Relaxed point defects in Ra2NiScPO3 (P4/nmm)

Each is one defect in a periodic cell, named by the atoms that it adds and removes. Nearby atoms may have rearranged, and its site needn't be the most stable one. Unless it was free, the lattice is the bulk crystal's, which may come from another functional.

One O vacancy (Ni10O29P10Ra20Sc10, net moment 0.9 μB), relaxed in r2SCAN:
79
Lattice="-4.1505 -8.3011 0 -8.3011 4.1505 0 4.1505 -20.7527 -16.9333" pbc="T T T"
Ni -5.188 -23.865 -16.927
Ni -5.188 -19.734 -16.931
Ni -1.038 -19.695 -16.931
P -1.038 -25.94 -15.983
P -5.19 -21.798 -15.956
P -1.04 -21.779 -15.981
P -5.185 -17.651 -15.98
P -1.036 -17.631 -15.956
Ra -3.065 -23.874 -14.098
Ra -3.113 -19.715 -14.071
Ra -3.161 -15.556 -14.098
Ra -7.264 -19.702 -14.047
Ra 1.038 -19.728 -14.047
O -3.155 -21.881 -12.129
O -1.073 -19.755 -12.102
O -5.153 -19.675 -12.103
O -7.264 -17.64 -12.092
O 0.99 -17.576 -12.117
O -3.071 -17.549 -12.129
O -5.222 -15.544 -12.121
O -3.065 -13.553 -12.117
O -5.154 -11.434 -12.121
Sc -1.045 -21.832 -11.781
Sc -1.045 -17.783 -11.789
Sc -5.181 -17.598 -11.781
Sc -5.188 -13.489 -11.791
Sc -1.03 -13.345 -11.789
Ra -3.113 -19.715 -9.91
Ra -7.25 -15.584 -9.94
Ra -3.133 -15.549 -9.931
Ra -7.244 -11.429 -9.931
Ra -3.126 -11.395 -9.94
O -5.172 -17.619 -9.802
O -1.049 -17.626 -9.83
O -5.188 -13.489 -9.812
O -1.026 -13.503 -9.829
O -5.205 -9.359 -9.802
O -3.112 -15.562 -7.137
O -7.264 -11.418 -7.135
O -3.112 -11.413 -7.137
O -7.263 -7.263 -7.139
O -3.114 -7.264 -7.139
Ra -5.188 -13.489 -6.932
Ra -1.039 -13.491 -6.93
Ra -5.189 -9.342 -6.928
Ra -1.038 -9.337 -6.929
Ra -5.187 -5.186 -6.931
Sc -7.263 -11.415 -5.145
Sc -3.112 -11.414 -5.147
Sc -7.263 -7.264 -5.147
Sc -3.114 -7.264 -5.149
Sc -7.263 -3.113 -5.148
O -3.112 -13.49 -4.819
O -5.188 -11.415 -4.817
O -7.264 -9.339 -4.821
O -3.113 -9.338 -4.817
O -9.338 -7.263 -4.818
O -5.189 -7.263 -4.818
O -1.038 -7.263 -4.818
O -7.263 -5.188 -4.819
O -3.114 -5.189 -4.817
O -5.188 -3.113 -4.819
Ra -5.187 -9.34 -2.913
Ra -9.339 -5.186 -2.917
Ra -5.188 -5.189 -2.914
Ra -1.037 -5.191 -2.917
Ra -5.189 -1.037 -2.913
P -7.269 -7.269 -0.962
P -3.108 -3.108 -0.963
P -7.263 1.037 -0.96
P -3.115 -7.261 -0.949
P -7.261 -3.117 -0.949
Ni -5.198 -7.268 0.001
Ni -7.27 -5.203 -0.007
Ni -3.107 -5.175 -0.007
Ni -5.179 -3.107 0.001
Ni -7.275 -1.035 -0.007
Ni -3.113 -1.039 -0.006
Ni -7.252 3.108 -0.007
